Relaxed point defects in LiTaO3 (Pnma)

Each is one defect in a periodic cell, named by the atoms that it adds and removes. Nearby atoms may have rearranged, and its site needn't be the most stable one. Unless it was free, the lattice is the bulk crystal's, which may come from another functional.

O in place of one Li atom (Li15O49Ta16, charge -2, atomic moments summing to 0.9 μB), loosely relaxed in r2SCAN:
80
Lattice="5.076 -8.4988 0 5.076 8.4988 0 5.076 0 9.4037" pbc="T T T"
Li 5.134 4.285 0.089
Li 5.034 -4.073 0.152
Ta 8.019 1.983 0.305
Ta 2.833 2.096 0.292
O 6.587 -5.151 0.948
O 5.623 -2.33 0.915
O 5.641 6.137 0.943
O 6.587 0.804 0.991
O 6.648 3.312 0.951
O 1.575 0.835 1.06
O 8.162 -2.094 1.411
O 4.068 0.856 1.394
O 4.07 3.369 1.399
O 4.102 -5.222 1.484
O 3.101 -1.924 1.465
O 9.086 0.789 1.545
Ta 5.424 2.101 2.039
Ta 5.394 -6.501 2.129
Li 7.615 -0.228 2.188
Li 2.605 -0.162 2.285
Li 7.566 -4.287 2.435
Li 7.615 4.042 2.481
Ta 9.83 -2.152 2.634
Ta 4.772 -2.126 2.623
O 6.049 -0.81 3.207
O 7.077 -6.198 3.274
O 11.197 -0.894 3.265
O 7.098 2.183 3.254
O 6.144 -3.302 3.409
O 6.119 5.085 3.404
O 8.629 -3.299 3.743
O 8.685 -0.831 3.662
O 8.666 5.104 3.67
O 3.564 -0.868 3.816
O 4.557 2.111 3.766
O 9.66 1.928 3.875
Ta 7.31 6.356 4.437
Ta 7.296 -1.948 4.482
Li 5.122 0.131 4.633
Li 5.167 3.943 4.563
Li 10.249 -0.062 4.713
Li 10.144 4.283 4.773
Ta 7.943 -6.321 4.958
Ta 7.935 1.873 4.95
O 6.961 0.306 5.331
O 5.595 -2.102 5.614
O 10.737 -1.924 5.617
O 11.812 0.837 5.63
O 6.537 3.038 5.7
O 6.567 -5.145 5.757
O 9.087 -5.01 5.964
O 8.18 -2.124 6.148
O 4.209 0.98 6.092
O 9.09 3.22 6.08
O 8.171 6.081 6.116
O 9.298 0.687 6.198
Ta 10.489 2.046 6.818
Li 7.633 4.215 6.922
Li 7.671 -4.202 7.088
Ta 5.187 2.298 7.064
Li 7.514 0.078 7.155
Li 12.768 0.189 7.203
Ta 9.821 -1.984 7.321
Ta 9.85 6.31 7.34
O 11.114 -3.362 7.921
O 6.08 -0.915 8.012
O 12.125 1.862 7.998
O 6.998 2.015 7.972
O 11.186 5.085 8.041
O 11.187 -0.851 8.114
O 13.668 -1.016 8.326
O 9.229 -5.271 8.408
O 8.606 4.991 8.448
O 8.613 -3.15 8.456
O 8.609 -0.721 8.459
O 9.596 2.107 8.526
O 9.631 -7.24 8.647
Ta 12.377 -2.22 9.099
Ta 7.248 -2.013 9.166
Li 10.143 0.151 9.329

O in place of one Ta atom (Li16O49Ta15, charge -1), loosely relaxed in r2SCAN:
80
Lattice="5.076 -8.4988 0 5.076 8.4988 0 5.076 0 9.4037" pbc="T T T"
Li 5.205 -8.249 0.03
Li 5.115 4.326 0.037
Li 5.091 -0.131 0.055
Ta 7.832 2.117 0.193
Ta 2.811 2.308 0.228
O 6.968 -4.553 0.62
O 1.69 0.988 0.769
O 5.598 -2.154 0.925
O 6.655 0.823 0.905
O 6.663 3.412 0.913
O 5.622 6.25 0.92
O 4.138 0.872 1.416
O 4.037 -5.209 1.545
O 3.081 -2.263 1.459
O 8.169 -2.02 1.463
O 4.188 3.444 1.49
O 9.108 0.964 1.574
Ta 5.352 2.1 2.133
O 9.832 2.109 2.231
Li 7.566 -0.123 2.326
Li 2.356 0.371 2.444
Li 7.574 4.336 2.362
Li 7.468 -4.47 2.504
Ta 9.827 -2.173 2.625
Ta 4.741 -2.101 2.631
O 7.133 2.082 3.197
O 7.285 -6.307 3.289
O 6.085 -3.342 3.349
O 11.138 -0.89 3.285
O 6.074 -0.837 3.318
O 6.1 5.094 3.363
O 9.652 2.138 3.604
O 8.61 -3.405 3.723
O 3.51 -0.818 3.686
O 8.611 -0.885 3.767
O 8.638 5.15 3.763
O 4.659 2.1 3.899
Ta 7.292 6.415 4.426
Ta 7.288 -2.13 4.454
Li 5.07 -4.287 4.616
Li 5.031 4.146 4.623
Li 5.045 -0.045 4.746
Li 10.146 -0.156 4.759
Ta 7.808 2.081 4.95
Ta 7.897 -6.386 4.985
O 5.618 -2.027 5.62
O 10.681 -2.026 5.593
O 6.552 3.368 5.602
O 6.543 -5.115 5.67
O 6.557 0.842 5.71
O 11.632 0.836 5.671
O 9.102 3.325 5.923
O 9.111 0.863 5.996
O 9.109 -5.099 6.103
O 8.154 6.49 6.129
O 8.155 -2.282 6.156
O 4.051 0.837 6.152
Ta 10.43 2.115 6.736
Ta 5.329 2.142 6.799
Li 7.581 -4.172 7
Li 12.649 -0.175 7.039
Li 7.609 4.103 7.053
Li 7.611 0.164 7.232
Ta 9.844 -2.221 7.316
Ta 9.823 6.436 7.351
O 11.105 -3.534 7.898
O 12.127 2.112 7.893
O 7.078 2.225 7.85
O 11.186 5.152 8.005
O 11.216 -1.043 8.087
O 6.106 -0.842 8.092
O 8.691 5.059 8.31
O 8.673 -0.943 8.411
O 9.582 2.152 8.446
O 8.615 -3.468 8.487
O 13.69 -0.96 8.512
O 9.605 -6.388 8.557
Ta 7.308 -2.157 9.146
Ta 12.355 -2.367 9.204
Li 10.224 -4.471 9.4

O in place of one Ta atom (Li16O49Ta15, charge -3), loosely relaxed in r2SCAN:
80
Lattice="5.076 -8.4988 0 5.076 8.4988 0 5.076 0 9.4037" pbc="T T T"
Li 5.154 -4.492 0.026
Li 5.095 -0.017 0.049
Li 5.144 4.306 0.075
Ta 2.809 1.941 0.233
Ta 7.983 2.007 0.34
O 1.86 0.293 0.583
O 6.776 -5.193 0.722
O 5.612 -2.072 0.922
O 5.591 6.384 0.909
O 6.478 0.873 1.005
O 6.651 3.353 0.972
O 8.941 0.697 1.201
O 8.138 -2.117 1.438
O 4.116 3.376 1.415
O 3.08 -2.164 1.462
O 4.078 0.841 1.522
O 3.999 -5.165 1.611
Ta 5.375 2.155 2.116
Li 7.578 -0.122 2.214
Li 7.561 4.291 2.342
Li 7.42 -4.622 2.425
O 5.013 -5.776 2.455
Li 2.416 0.218 2.474
Ta 4.745 -2.094 2.626
Ta 9.807 -2.133 2.617
O 7.284 -6.441 3.304
O 6.084 -3.343 3.314
O 11.154 -0.898 3.338
O 6.086 -0.839 3.324
O 7.123 2.241 3.253
O 6.067 5.103 3.304
O 8.599 -3.398 3.715
O 3.531 -0.859 3.75
O 8.624 -0.863 3.699
O 8.611 5.119 3.747
O 9.627 2.266 3.797
O 4.665 2.13 3.93
Li 10.191 0.395 4.307
Ta 7.295 -2.118 4.416
Ta 7.273 6.362 4.447
Li 10.172 4.105 4.587
Li 10.137 -4.211 4.739
Li 5.064 0.075 4.655
Ta 7.936 -6.383 4.988
Ta 7.889 2.202 4.965
O 10.698 -2.288 5.62
O 5.619 -2.131 5.574
O 11.663 0.832 5.646
O 6.602 0.886 5.582
O 6.593 -5.118 5.723
O 6.588 3.431 5.708
O 9.161 0.909 5.938
O 9.138 -5.074 6.135
O 8.159 -2.146 6.121
O 4.071 0.84 6.126
O 9.156 3.402 6.125
O 8.155 6.391 6.136
Ta 5.374 2.126 6.776
Ta 10.489 2.089 6.794
Li 7.621 0.111 7.013
Li 7.609 -4.184 7.115
Li 12.662 0.058 7.116
Li 7.634 4.096 7.194
Ta 9.821 -2.167 7.336
Ta 9.844 6.39 7.294
O 7.092 2.005 7.834
O 6.022 -0.767 7.887
O 11.188 -0.929 8.019
O 12.141 1.946 7.956
O 11.166 -3.437 8.063
O 11.229 5.248 8.078
O 8.694 -0.789 8.317
O 13.688 -0.915 8.404
O 8.679 5.102 8.422
O 9.628 -6.276 8.506
O 8.619 -3.259 8.495
O 9.576 2.05 8.483
Ta 12.386 -2.186 9.123
Ta 7.277 -1.866 9.194
Li 10.202 -8.336 9.391

O in place of one Ta atom (Li16O49Ta15, charge -5), loosely relaxed in r2SCAN:
80
Lattice="5.076 -8.4988 0 5.076 8.4988 0 5.076 0 9.4037" pbc="T T T"
Li 5.204 -8.129 0.009
Li 5.128 4.269 0.08
Li 5.072 -0.162 0.177
Ta 7.966 2.017 0.322
Ta 2.831 2.324 0.269
O 7.051 -4.46 0.524
O 1.575 1.138 0.849
O 5.66 -2.054 0.923
O 5.649 6.188 0.931
O 6.477 0.804 1.049
O 6.49 3.249 0.957
O 8.955 0.761 1.211
O 8.66 3.657 1.306
O 3.115 -2.142 1.433
O 3.981 0.908 1.416
O 8.197 -2.133 1.459
O 4.12 3.42 1.567
O 4.862 -4.394 1.831
Ta 5.371 2.048 2.133
Li 7.612 -0.156 2.211
Li 2.329 0.426 2.432
Li 7.629 -4.365 2.468
Ta 4.739 -2.34 2.602
Ta 9.837 -2.148 2.638
Li 7.392 4.034 2.563
O 7.214 -6.177 3.344
O 6.069 -0.963 3.292
O 11.177 -0.884 3.27
O 7.037 2.223 3.295
O 6.069 5.104 3.362
Li 5.5 -5.278 3.462
O 6.177 -3.417 3.497
O 3.576 -0.945 3.693
O 8.615 -0.874 3.725
O 8.66 -3.359 3.773
O 8.54 5.039 3.793
O 4.59 1.913 3.936
O 9.519 1.848 3.96
Ta 7.319 6.373 4.436
Ta 7.264 -2.093 4.46
Li 10.139 0.162 4.525
Li 10.15 -4.25 4.726
Li 5.079 -0.029 4.703
Ta 7.929 -6.421 5.022
Ta 8.011 2.067 4.983
O 10.687 -2.106 5.581
O 11.71 0.757 5.629
O 6.561 3.39 5.641
O 5.643 -1.906 5.669
O 6.642 0.812 5.695
O 6.586 -5.206 5.8
O 9.113 -5.116 6.078
O 9.107 3.277 6.149
O 8.167 6.384 6.143
O 8.153 -2.209 6.168
O 9.19 0.714 6.239
O 4.11 0.804 6.201
Ta 5.43 2.141 6.741
Ta 10.468 2.036 6.835
Li 7.632 -4.11 6.947
Li 7.635 4.133 7.032
Li 12.669 -0.002 7.179
Li 7.602 0.145 7.24
Ta 9.852 -2.122 7.3
Ta 9.829 6.404 7.356
O 11.116 -3.47 7.878
O 7.099 2.166 7.876
O 12.134 1.808 7.987
O 11.224 5.139 8.002
O 11.212 -0.989 8.082
O 6.098 -0.844 8.156
O 8.741 5.026 8.315
O 8.659 -3.373 8.406
O 9.64 -6.265 8.495
O 13.674 -1.029 8.472
O 8.653 -0.885 8.459
O 9.605 2.191 8.54
Ta 12.36 -2.401 9.193
Ta 7.322 -2.15 9.151
Li 10.218 -4.492 9.332

O in place of one Ta atom (Li16O49Ta15, charge -2, atomic moments summing to 0.9 μB), loosely relaxed in r2SCAN:
80
Lattice="5.076 -8.4988 0 5.076 8.4988 0 5.076 0 9.4037" pbc="T T T"
Li 5.129 -8.369 0.002
Li 5.192 -4.505 0.022
Li 5.099 -0.057 0.053
Li 5.135 4.336 0.074
Ta 2.809 1.927 0.228
Ta 7.928 2.032 0.285
O 1.869 0.285 0.59
O 6.775 -5.229 0.752
O 5.617 -2.03 0.919
O 5.595 6.395 0.908
O 6.513 0.861 0.975
O 6.678 3.363 0.956
O 8.965 0.729 1.241
O 8.143 -2.088 1.447
O 4.139 3.365 1.408
O 3.088 -2.199 1.459
O 4.104 0.822 1.513
O 4.051 -5.156 1.624
Ta 5.367 2.135 2.118
Li 7.583 -0.123 2.248
Li 7.46 -4.617 2.423
O 9.927 2.411 2.365
Li 7.56 4.317 2.352
Li 2.414 0.218 2.48
Ta 4.748 -2.09 2.622
Ta 9.815 -2.134 2.617
O 7.164 2.18 3.233
O 7.279 -6.431 3.302
O 6.072 -3.363 3.289
O 6.096 -0.85 3.348
O 11.161 -0.893 3.336
O 6.071 5.104 3.306
O 8.598 -3.414 3.698
O 8.637 -0.874 3.719
O 3.539 -0.847 3.738
O 9.669 2.421 3.726
O 8.603 5.139 3.762
O 4.67 2.114 3.911
Ta 7.3 -2.144 4.408
Li 10.184 0.3 4.397
Ta 7.277 6.382 4.453
Li 5.051 0.109 4.627
Li 5.082 -4.178 4.735
Li 10.134 -4.172 4.757
Ta 7.926 -6.376 4.985
Ta 7.843 2.19 4.98
O 10.699 -2.286 5.619
O 5.617 -2.238 5.578
O 11.652 0.836 5.645
O 6.577 0.884 5.597
O 6.583 -5.123 5.737
O 6.572 3.425 5.713
O 9.143 0.915 5.907
O 9.133 -5.078 6.126
O 8.156 -2.185 6.119
O 4.058 0.849 6.123
O 9.143 3.38 6.085
O 8.16 6.456 6.146
Ta 5.352 2.126 6.795
Ta 10.475 2.085 6.78
Li 7.6 -4.077 7.042
Li 7.613 0.11 7.018
Li 12.663 0.01 7.08
Li 7.629 4.093 7.211
Ta 9.827 -2.173 7.34
Ta 9.847 6.407 7.304
O 7.09 2.01 7.836
O 6.028 -0.758 7.875
O 11.189 -0.921 8.011
O 12.145 1.933 7.954
O 11.181 -3.426 8.077
O 11.234 5.256 8.09
O 8.694 -0.796 8.306
O 13.695 -0.875 8.435
O 8.684 5.128 8.417
O 9.62 -6.264 8.525
O 8.626 -3.267 8.495
O 9.582 2.05 8.469
Ta 12.389 -2.153 9.132
Ta 7.284 -1.874 9.196

O in place of one Ta atom (Li16O49Ta15, charge -4, atomic moments summing to 0.9 μB), loosely relaxed in r2SCAN:
80
Lattice="5.076 -8.4988 0 5.076 8.4988 0 5.076 0 9.4037" pbc="T T T"
Li 5.197 -8.172 0.015
Li 5.14 4.229 0.041
Li 5.042 -0.145 0.162
Ta 7.93 1.968 0.273
Ta 2.813 2.309 0.282
O 6.985 -4.491 0.599
O 1.581 1.097 0.84
O 5.626 -2.106 0.938
O 5.638 6.202 0.931
O 6.46 0.803 1.037
O 6.586 3.273 0.952
O 3.718 -4.812 1.24
O 8.946 0.767 1.212
O 3.106 -2.158 1.444
O 3.983 0.924 1.424
O 8.177 -2.097 1.461
O 4.155 3.441 1.538
O 4.864 -4.522 1.895
Ta 5.372 2.067 2.14
Li 7.61 -0.158 2.205
Li 2.336 0.415 2.441
Li 7.638 -4.373 2.474
Li 7.411 4.102 2.526
Ta 4.745 -2.26 2.642
Ta 9.828 -2.14 2.629
O 7.236 -6.167 3.342
O 6.067 -0.913 3.297
O 11.174 -0.888 3.278
O 7.062 2.27 3.271
O 6.073 5.111 3.366
O 6.16 -3.385 3.493
Li 5.596 -5.241 3.708
O 3.565 -0.912 3.698
O 8.612 -0.859 3.727
O 8.653 -3.349 3.766
O 8.566 5.07 3.765
O 4.607 1.9 3.922
O 9.533 1.875 3.95
Ta 7.306 6.38 4.436
Ta 7.271 -2.078 4.464
Li 10.141 0.173 4.507
Li 5.086 -0.023 4.723
Li 10.149 -4.181 4.773
Ta 7.935 -6.439 5.022
Ta 8.007 2.084 4.967
O 10.687 -2.133 5.592
O 11.708 0.739 5.611
O 6.555 3.393 5.642
O 5.643 -1.895 5.67
O 6.646 0.824 5.691
O 6.573 -5.221 5.792
O 9.107 -5.126 6.067
O 9.1 3.284 6.143
O 8.167 6.365 6.14
O 8.151 -2.222 6.17
O 9.183 0.706 6.223
O 4.111 0.797 6.193
Ta 5.428 2.136 6.737
Ta 10.447 2.019 6.822
Li 7.616 -4.101 6.928
Li 7.633 4.151 7.021
Li 12.659 -0.041 7.141
Li 7.599 0.136 7.232
Ta 9.843 -2.134 7.311
Ta 9.824 6.392 7.358
O 11.122 -3.473 7.89
O 7.084 2.18 7.89
O 12.117 1.742 7.964
O 11.21 5.129 8.005
O 11.205 -1.002 8.106
O 6.095 -0.854 8.145
O 8.709 5.018 8.35
O 8.648 -3.392 8.413
O 9.613 -6.271 8.487
O 13.671 -1.021 8.467
O 8.648 -0.895 8.46
O 9.606 2.197 8.539
Li 10.239 -4.53 9.205
Ta 12.356 -2.385 9.201
Ta 7.311 -2.151 9.16

Li in place of one O atom (Li17O47Ta16, charge +1), loosely relaxed in r2SCAN:
80
Lattice="5.076 -8.4988 0 5.076 8.4988 0 5.076 0 9.4037" pbc="T T T"
Li 5.087 -4.188 0.042
Li 5.083 8.481 0.027
Ta 7.917 2.136 0.243
Ta 2.837 2.122 0.274
O 6.577 0.876 0.939
O 5.608 6.463 0.888
O 6.604 -5.105 0.977
O 5.667 -2.326 0.97
O 1.513 0.869 0.982
O 6.595 3.389 0.955
O 9.102 0.859 1.349
O 4.051 -5.122 1.368
O 3.043 -2.149 1.446
O 8.173 -2.133 1.422
O 4.048 0.869 1.357
O 4.076 3.388 1.363
Li 7.77 -3.97 1.945
Ta 5.352 -6.399 2.055
Ta 5.388 2.116 2.065
Li 2.553 -0.098 2.268
Li 7.613 0.035 2.333
Li 7.609 4.326 2.281
Ta 4.762 -2.101 2.624
Ta 9.854 -2.087 2.589
O 7.055 2.102 3.239
O 7.042 -6.273 3.282
O 6.1 -0.888 3.279
O 11.176 -0.85 3.296
O 6.004 5.116 3.319
O 8.387 -3.398 3.724
O 8.663 -0.824 3.708
O 8.602 5.128 3.724
Li 6.604 -4.53 3.832
O 3.526 -0.836 3.768
O 4.521 2.038 3.788
O 9.599 2.069 3.776
Ta 7.287 6.396 4.439
Ta 7.309 -1.99 4.488
Li 10.108 -4.265 4.709
Li 5.067 0.019 4.668
Li 10.158 0.041 4.67
Ta 7.965 -6.453 4.988
Ta 7.914 2.116 4.95
Li 9.85 4.739 5.042
O 6.593 -5.104 5.609
O 5.594 -2.08 5.62
O 10.683 -2.096 5.603
O 6.616 0.827 5.646
O 11.666 0.851 5.675
O 6.571 3.357 5.667
O 9.112 -5.177 6.066
O 4.079 0.808 6.113
O 9.137 0.876 6.076
O 9.107 3.391 6.07
O 8.166 6.326 6.142
O 8.152 -2.086 6.203
Ta 10.448 2.145 6.748
Ta 5.402 2.088 6.791
Li 7.615 -4.264 7.044
Li 7.601 4.256 7.047
Li 12.668 0.039 7.094
Li 7.638 0.075 7.106
Ta 9.844 -2.108 7.328
Ta 9.844 6.438 7.366
O 12.145 2.152 7.918
O 11.176 -3.373 8.004
O 6.109 -0.815 8.024
O 7.082 2.085 7.952
O 11.167 5.153 8.016
O 11.165 -0.857 8.06
O 8.642 -3.373 8.426
O 13.698 -0.837 8.44
O 8.636 5.136 8.436
O 9.611 -6.364 8.491
O 8.652 -0.843 8.46
O 9.618 2.127 8.482
Ta 7.323 -2.105 9.121
Ta 12.372 -2.119 9.111
Li 10.142 0.186 9.278
Li 10.17 4.185 9.334

Li in place of one O atom (Li17O47Ta16, charge +3), loosely relaxed in r2SCAN:
80
Lattice="5.076 -8.4988 0 5.076 8.4988 0 5.076 0 9.4037" pbc="T T T"
Li 10.087 -0.107 0.049
Li 5.065 -4.139 0.056
Ta 7.874 2.165 0.147
Ta 2.88 2.19 0.376
O 5.621 -2.094 0.897
O 6.556 0.957 0.934
O 6.541 3.422 0.9
O 5.67 6.597 0.963
O 6.568 -5.107 1.105
O 3.921 -5.058 1.303
O 9.03 0.874 1.33
O 3.073 -2.198 1.408
O 4.11 0.931 1.37
O 1.622 0.974 1.386
O 4.049 3.47 1.379
O 8.155 -2.148 1.451
Li 1.907 -0.797 1.887
Ta 5.172 -6.328 1.973
Ta 5.437 2.225 2.036
Li 7.569 4.449 2.219
Li 7.599 -3.989 2.254
Li 7.54 -0.101 2.263
Ta 4.774 -2.103 2.613
Ta 9.793 -2.138 2.657
Li 3.056 0.71 2.876
O 6.095 -3.333 3.332
O 6.063 -0.818 3.322
O 6.893 2.178 3.323
O 6.061 5.08 3.296
O 11.134 -0.911 3.424
O 3.511 -0.877 3.682
O 8.612 -0.836 3.719
O 3.946 2.143 3.703
O 8.622 5.108 3.715
O 8.608 -3.357 3.774
O 9.711 2.178 3.753
Ta 7.298 6.331 4.441
Ta 7.287 -2.078 4.451
Li 5.079 -4.225 4.662
Li 10.151 0.042 4.692
Li 10.148 -4.077 4.839
Li 5.071 -0.155 4.854
Ta 7.905 2.157 4.985
Ta 8.06 -6.293 5.335
O 6.609 -5.037 5.632
O 10.691 -2.268 5.617
O 5.599 -2.015 5.607
O 11.704 0.917 5.604
O 6.627 0.896 5.718
O 6.623 3.382 5.758
O 9.141 0.918 6.05
O 9.127 3.419 6.035
O 8.142 -2.114 6.174
O 4.15 0.891 6.242
O 8.145 6.434 6.155
O 9.249 -5.071 6.271
Ta 10.429 2.18 6.758
Li 7.569 -4.015 6.945
Ta 5.524 2.123 6.945
Li 7.663 -0.056 7.03
Li 12.643 -0.145 6.957
Li 7.649 4.406 6.989
Ta 9.864 -2.163 7.33
Ta 9.837 6.439 7.33
O 12.229 2.165 7.798
O 11.171 -0.879 7.996
O 6.104 -0.821 8.039
O 11.16 5.154 8.006
O 11.201 -3.407 8.064
O 7.123 2.038 8.089
O 8.642 -3.412 8.406
O 8.649 -0.882 8.434
O 13.69 -0.834 8.438
O 8.653 5.15 8.416
O 9.655 2.226 8.495
O 9.682 -6.378 8.629
Ta 7.32 -2.142 9.064
Ta 12.384 -2.116 9.122
Li 10.107 4.176 9.259
Li 10.143 -0.01 9.377

Li in place of one O atom (Li17O47Ta16, charge +2, atomic moments summing to 0.6 μB), loosely relaxed in r2SCAN:
80
Lattice="5.076 -8.4988 0 5.076 8.4988 0 5.076 0 9.4037" pbc="T T T"
Li 5.091 -4.163 0.069
Ta 2.866 2.139 0.242
Ta 7.936 2.035 0.266
O 5.644 6.665 0.738
O 1.564 0.858 0.915
O 6.624 3.341 0.917
O 6.61 -5.125 0.98
O 5.678 -2.328 0.953
O 6.598 0.82 1.013
O 4.07 -5.204 1.327
O 4.093 3.403 1.342
O 3.021 -1.958 1.388
O 9.156 0.743 1.4
O 4.071 0.89 1.36
O 8.204 -2.233 1.467
Ta 5.398 -6.456 2.015
Li 7.772 -4.104 2.111
Ta 5.398 2.142 2.052
Li 2.59 0.046 2.303
Li 7.644 4.088 2.347
Ta 9.929 -1.889 2.417
Li 7.581 -0.041 2.388
Ta 4.641 -2.017 2.518
O 11.204 -0.704 3.247
O 7.094 2.191 3.221
O 7.039 -6.325 3.286
O 6.09 -0.998 3.312
O 5.826 5.238 3.264
O 8.496 5.201 3.631
O 8.691 -0.928 3.722
O 3.509 -0.756 3.795
O 4.554 2.12 3.785
O 9.647 2.192 3.755
O 7.733 -3.615 3.921
Li 6.054 -4.761 4.077
Ta 7.246 6.501 4.434
Ta 7.307 -1.987 4.605
Li 5.087 0.114 4.582
Li 10.16 0.033 4.671
Li 5.098 4.142 4.684
Ta 7.941 2.145 4.94
Ta 7.973 -6.441 4.984
Li 9.388 4.945 5.189
O 5.6 -2.258 5.591
O 10.712 -2.019 5.607
O 6.635 0.84 5.596
O 11.701 0.803 5.666
O 6.606 3.374 5.653
O 6.629 -5.203 5.753
O 9.151 0.87 6.031
O 9.16 -5.175 6.097
O 4.1 0.805 6.069
O 9.152 3.372 6.063
O 8.209 6.255 6.088
O 8.201 -1.964 6.256
Ta 5.418 2.066 6.783
Ta 10.478 2.086 6.757
Li 7.691 0.09 7.03
Li 7.666 -4.329 7.127
Li 7.603 4.201 7.084
Li 12.717 0.128 7.155
Ta 9.911 -2.065 7.348
Ta 9.86 6.415 7.372
O 6.131 -0.778 7.878
O 7.117 2.126 7.917
O 11.22 -3.365 8.009
O 12.177 2.011 7.957
O 11.217 5.186 8.039
O 11.223 -0.852 8.106
O 8.69 -3.299 8.427
O 13.719 -0.873 8.443
O 8.708 -0.75 8.421
O 8.679 5.118 8.428
O 9.643 -6.516 8.498
O 9.656 2.146 8.491
Ta 7.359 -1.997 9.033
Ta 12.405 -2.162 9.14
Li 5.124 0.076 9.297
Li 10.186 0.187 9.314
Li 10.215 4.094 9.264

Li in place of one Ta atom (Li17O48Ta15, charge -4), loosely relaxed in r2SCAN:
80
Lattice="5.076 -8.4988 0 5.076 8.4988 0 5.076 0 9.4037" pbc="T T T"
Li 5.087 0.101 0.008
Li 5.08 4.15 0.012
Ta 2.759 2.104 0.28
Ta 8.088 2.129 0.374
O 1.68 0.666 0.744
O 6.72 -5.003 0.779
O 5.614 -2.119 0.911
O 5.61 6.371 0.911
O 6.548 0.887 0.996
O 6.54 3.361 0.998
O 3.965 -5.037 1.292
O 9.053 0.805 1.295
O 3.079 -2.124 1.436
O 8.154 -2.115 1.435
O 4.072 0.853 1.466
O 4.062 3.378 1.457
Ta 5.404 2.123 2.081
Li 5.252 -6.359 2.174
Li 7.525 -4.495 2.427
Li 7.635 0.119 2.358
Li 2.452 0.221 2.427
Li 7.625 4.131 2.363
Ta 4.741 -2.132 2.609
Ta 9.816 -2.117 2.611
O 7.172 -6.387 3.272
O 6.078 -3.375 3.328
O 6.074 -0.871 3.313
O 11.155 -0.878 3.332
O 7.089 2.127 3.272
O 6.072 5.119 3.313
O 8.607 -3.378 3.722
O 3.533 -0.875 3.73
O 8.614 -0.857 3.719
O 8.612 5.106 3.718
O 4.612 2.127 3.899
O 9.569 2.13 3.959
Ta 7.281 -2.114 4.429
Ta 7.28 6.359 4.434
Li 10.167 0.324 4.473
Li 10.166 3.935 4.482
Li 5.074 0.122 4.615
Li 5.073 4.126 4.615
Ta 7.909 -6.376 4.955
Ta 7.997 2.128 4.99
O 10.705 -2.16 5.613
O 5.628 -2.098 5.609
O 6.606 0.833 5.638
O 6.608 3.421 5.644
O 6.595 -5.101 5.679
O 11.669 0.851 5.683
O 9.136 -5.088 6.083
O 8.165 -2.099 6.121
O 4.058 0.84 6.083
O 8.165 6.343 6.126
O 9.153 0.836 6.161
O 9.155 3.417 6.168
Ta 5.407 2.126 6.707
Ta 10.485 2.125 6.833
Li 7.598 0.141 7.137
Li 7.599 4.11 7.147
Li 7.617 -4.404 7.177
Li 12.695 0.164 7.178
Ta 9.825 -2.106 7.309
Ta 9.827 6.355 7.306
O 7.105 2.121 7.849
O 11.143 -3.383 8.006
O 6.065 -0.86 7.988
O 11.174 -0.874 8.04
O 12.159 2.128 7.955
O 11.172 5.131 8.047
O 9.65 -6.369 8.431
O 8.611 -3.321 8.41
O 13.694 -0.914 8.406
O 8.641 -0.837 8.416
O 8.634 5.095 8.427
O 9.604 2.119 8.534
Ta 12.367 -2.17 9.142
Ta 7.288 -2.055 9.146
Li 10.186 -8.343 9.384
Li 10.193 -4.41 9.389

Li in place of one Ta atom (Li17O48Ta15, charge -3, atomic moments summing to 0.9 μB), loosely relaxed in r2SCAN:
80
Lattice="5.076 -8.4988 0 5.076 8.4988 0 5.076 0 9.4037" pbc="T T T"
Li 5.076 0.052 0.009
Li 5.073 4.202 0.015
Ta 2.753 2.108 0.277
Ta 8.003 2.125 0.292
O 6.695 -5.016 0.81
O 1.656 0.691 0.776
O 5.618 -2.092 0.909
O 5.615 6.345 0.91
O 6.583 0.876 0.965
O 6.578 3.371 0.965
O 3.963 -5.083 1.281
O 9.047 0.84 1.281
O 3.089 -2.165 1.437
O 8.163 -2.073 1.437
O 4.09 0.846 1.468
O 4.081 3.388 1.458
Ta 5.383 2.123 2.103
Li 5.359 -6.355 2.243
Li 7.53 -4.48 2.445
Li 7.616 0.118 2.406
Li 2.456 0.212 2.448
Li 7.611 4.125 2.411
Ta 4.755 -2.119 2.619
Ta 9.829 -2.128 2.618
O 7.19 -6.387 3.266
O 6.085 -3.366 3.326
O 6.087 -0.852 3.312
O 11.162 -0.887 3.331
O 7.077 2.128 3.254
O 6.085 5.102 3.31
O 8.614 -3.377 3.72
O 3.539 -0.876 3.727
O 8.628 -0.856 3.726
O 8.626 5.104 3.724
O 4.611 2.129 3.891
O 9.564 2.133 3.952
Ta 7.29 -2.107 4.427
Ta 7.291 6.352 4.432
Li 10.153 0.293 4.491
Li 10.151 3.97 4.502
Li 5.072 0.076 4.653
Li 5.072 4.177 4.655
Ta 7.895 -6.376 4.956
Ta 7.995 2.128 4.971
O 10.701 -2.185 5.608
O 5.625 -2.078 5.606
O 6.605 0.842 5.64
O 6.608 3.413 5.645
O 6.585 -5.102 5.673
O 11.658 0.852 5.676
O 9.131 -5.092 6.082
O 8.16 -2.115 6.129
O 4.053 0.846 6.081
O 8.161 6.359 6.134
O 9.136 0.834 6.155
O 9.139 3.419 6.164
Ta 5.4 2.126 6.703
Ta 10.452 2.124 6.811
Li 7.61 -4.355 7.123
Li 7.591 0.108 7.127
Li 12.686 0.113 7.123
Li 7.591 4.145 7.135
Ta 9.833 -2.118 7.308
Ta 9.835 6.365 7.308
O 7.094 2.124 7.867
O 12.152 2.126 7.931
O 11.155 -3.378 8.017
O 6.076 -0.867 8.002
O 11.174 -0.87 8.022
O 11.174 5.123 8.029
O 9.63 -6.372 8.434
O 8.621 -3.355 8.417
O 8.64 -0.857 8.426
O 13.703 -0.884 8.412
O 8.635 5.112 8.436
O 9.607 2.115 8.53
Ta 7.295 -2.087 9.143
Ta 12.376 -2.144 9.14
Li 10.187 -8.363 9.367
Li 10.192 -4.388 9.373
